Relaxed crystal structures

Mn2Pd6B (P4/mmm), relaxed in r2SCAN:
{"group": "P4/mmm", "cell": {"a": 4.131, "c": 7.637}, "sites": [["Mn", "2g", 0, 0, 0.2656], ["Pd", "2e", 0, 0.5, 0.5], ["Pd", "2f", 0, 0.5, 0], ["Pd", "2h", 0.5, 0.5, 0.2637], ["B", "1c", 0.5, 0.5, 0]]}
